Relaxed structures from a DFT study of Si2 adsorbed on Rh(111)

They can include metastable forms and reference structures, such as a clean host or a free molecule. Learned potentials proposed many of the starting structures, and made any amorphous part.

A slab (Rh64Si2), relaxed in rev-vdW-DF2 with the first 32 atoms held:
66
Lattice="10.7803 0 0 -5.3901 9.336 0 0 0 22.5" pbc="T T F"
Rh 0 1.556 6
Rh 2.695 1.556 6
Rh 5.39 1.556 6
Rh 8.085 1.556 6
Rh -1.347 3.89 6
Rh 1.347 3.89 6
Rh 4.043 3.89 6
Rh 6.738 3.89 6
Rh -2.695 6.224 6
Rh 0 6.224 6
Rh 2.695 6.224 6
Rh 5.39 6.224 6
Rh -4.043 8.558 6
Rh -1.348 8.558 6
Rh 1.348 8.558 6
Rh 4.043 8.558 6
Rh 1.347 0.778 8.2
Rh 4.043 0.778 8.2
Rh 6.738 0.778 8.2
Rh 9.433 0.778 8.2
Rh 0 3.112 8.2
Rh 2.695 3.112 8.2
Rh 5.39 3.112 8.2
Rh 8.085 3.112 8.2
Rh -1.347 5.446 8.2
Rh 1.347 5.446 8.2
Rh 4.043 5.446 8.2
Rh 6.738 5.446 8.2
Rh -2.695 7.78 8.2
Rh 0 7.78 8.2
Rh 2.695 7.78 8.2
Rh 5.39 7.78 8.2
Rh 5.382 0.003 10.365
Rh 8.086 0.005 10.369
Rh 1.34 2.336 10.363
Rh 4.039 2.338 10.364
Rh 6.742 2.34 10.368
Rh 9.422 2.341 10.37
Rh -0.014 4.676 10.363
Rh 2.692 4.671 10.367
Rh 5.403 4.68 10.366
Rh 8.073 4.676 10.373
Rh -1.357 7 10.369
Rh 1.341 7.003 10.366
Rh 4.045 7.01 10.364
Rh 6.734 6.996 10.373
Rh -2.699 9.328 10.366
Rh 5.386 9.33 10.371
Rh 8.077 1.546 12.536
Rh -0.005 1.561 12.533
Rh 2.691 1.565 12.527
Rh 5.376 1.55 12.529
Rh 1.347 3.894 12.529
Rh 4.016 3.884 12.535
Rh 0.011 6.24 12.532
Rh 2.673 6.225 12.531
Rh -1.337 8.572 12.533
Rh 1.337 8.56 12.528
Rh 4.015 8.574 12.534
Rh 6.663 3.844 12.598
Rh -1.288 3.856 12.602
Rh -2.664 6.246 12.624
Rh 5.3 6.202 12.595
Rh -4.05 8.632 12.601
Si 8.078 4.551 14.29
Si 6.635 7.055 14.287

A slab (Rh64Si2), relaxed in rev-vdW-DF2 with the first 32 atoms held:
66
Lattice="10.7803 0 0 -5.3901 9.336 0 0 0 22.5" pbc="T T F"
Rh 0 1.556 6
Rh 2.695 1.556 6
Rh 5.39 1.556 6
Rh 8.085 1.556 6
Rh -1.347 3.89 6
Rh 1.347 3.89 6
Rh 4.043 3.89 6
Rh 6.738 3.89 6
Rh -2.695 6.224 6
Rh 0 6.224 6
Rh 2.695 6.224 6
Rh 5.39 6.224 6
Rh -4.043 8.558 6
Rh -1.348 8.558 6
Rh 1.348 8.558 6
Rh 4.043 8.558 6
Rh 1.347 0.778 8.2
Rh 4.043 0.778 8.2
Rh 6.738 0.778 8.2
Rh 9.433 0.778 8.2
Rh 0 3.112 8.2
Rh 2.695 3.112 8.2
Rh 5.39 3.112 8.2
Rh 8.085 3.112 8.2
Rh -1.347 5.446 8.2
Rh 1.347 5.446 8.2
Rh 4.043 5.446 8.2
Rh 6.738 5.446 8.2
Rh -2.695 7.78 8.2
Rh 0 7.78 8.2
Rh 2.695 7.78 8.2
Rh 5.39 7.78 8.2
Rh 0.001 0.01 10.345
Rh 5.376 0.01 10.345
Rh 2.69 0.008 10.368
Rh 1.353 2.341 10.373
Rh 4.029 2.341 10.37
Rh 6.734 2.331 10.366
Rh 9.427 2.331 10.367
Rh 0.005 4.681 10.363
Rh 2.689 4.67 10.367
Rh 5.374 4.681 10.361
Rh 8.078 4.671 10.363
Rh -1.343 7.003 10.365
Rh 1.354 7.002 10.387
Rh 4.028 7.001 10.391
Rh 6.724 7.006 10.364
Rh 2.69 9.33 10.375
Rh -0.019 1.548 12.525
Rh 2.686 1.54 12.54
Rh 5.388 1.545 12.526
Rh 8.077 1.576 12.536
Rh -1.365 3.887 12.528
Rh 6.741 3.89 12.53
Rh -2.705 6.227 12.525
Rh -0.057 6.226 12.536
Rh 5.426 6.22 12.538
Rh -4.05 8.561 12.527
Rh -1.356 8.562 12.527
Rh 1.27 3.856 12.59
Rh 4.11 3.85 12.59
Rh 1.297 8.569 12.609
Rh 4.077 8.562 12.608
Rh 2.688 6.252 12.68
Si 2.692 4.517 14.271
Si 2.679 7.951 14.347

A slab (Rh64Si2), relaxed in rev-vdW-DF2 with the first 32 atoms held:
66
Lattice="10.7803 0 0 -5.3901 9.336 0 0 0 22.5" pbc="T T F"
Rh 0 1.556 6
Rh 2.695 1.556 6
Rh 5.39 1.556 6
Rh 8.085 1.556 6
Rh -1.347 3.89 6
Rh 1.347 3.89 6
Rh 4.043 3.89 6
Rh 6.738 3.89 6
Rh -2.695 6.224 6
Rh 0 6.224 6
Rh 2.695 6.224 6
Rh 5.39 6.224 6
Rh -4.043 8.558 6
Rh -1.348 8.558 6
Rh 1.348 8.558 6
Rh 4.043 8.558 6
Rh 1.347 0.778 8.2
Rh 4.043 0.778 8.2
Rh 6.738 0.778 8.2
Rh 9.433 0.778 8.2
Rh 0 3.112 8.2
Rh 2.695 3.112 8.2
Rh 5.39 3.112 8.2
Rh 8.085 3.112 8.2
Rh -1.347 5.446 8.2
Rh 1.347 5.446 8.2
Rh 4.043 5.446 8.2
Rh 6.738 5.446 8.2
Rh -2.695 7.78 8.2
Rh 0 7.78 8.2
Rh 2.695 7.78 8.2
Rh 5.39 7.78 8.2
Rh 4.034 2.343 10.345
Rh 5.377 4.671 10.345
Rh 2.697 0.004 10.364
Rh 5.394 0.009 10.382
Rh 10.767 0.008 10.366
Rh -1.352 2.348 10.367
Rh 1.34 2.34 10.368
Rh 6.737 2.334 10.388
Rh 0.002 4.675 10.353
Rh 2.691 4.671 10.37
Rh 8.08 4.66 10.382
Rh -1.349 7.003 10.37
Rh 1.343 6.997 10.353
Rh 4.034 7.006 10.368
Rh 6.735 6.998 10.364
Rh 2.68 9.333 10.366
Rh 0.02 1.543 12.538
Rh 2.694 1.56 12.523
Rh 1.342 3.896 12.531
Rh 4.036 3.894 12.526
Rh -2.698 6.247 12.538
Rh -0.008 6.228 12.523
Rh 2.687 6.226 12.531
Rh 5.386 6.224 12.523
Rh 4.064 8.548 12.538
Rh -4.044 8.559 12.523
Rh -1.369 8.55 12.538
Rh 8.113 1.54 12.632
Rh 5.34 1.572 12.615
Rh -1.317 3.886 12.614
Rh 6.7 3.927 12.615
Rh 1.366 8.533 12.614
Si 6.645 0.756 14.35
Si 8.056 3.202 14.351
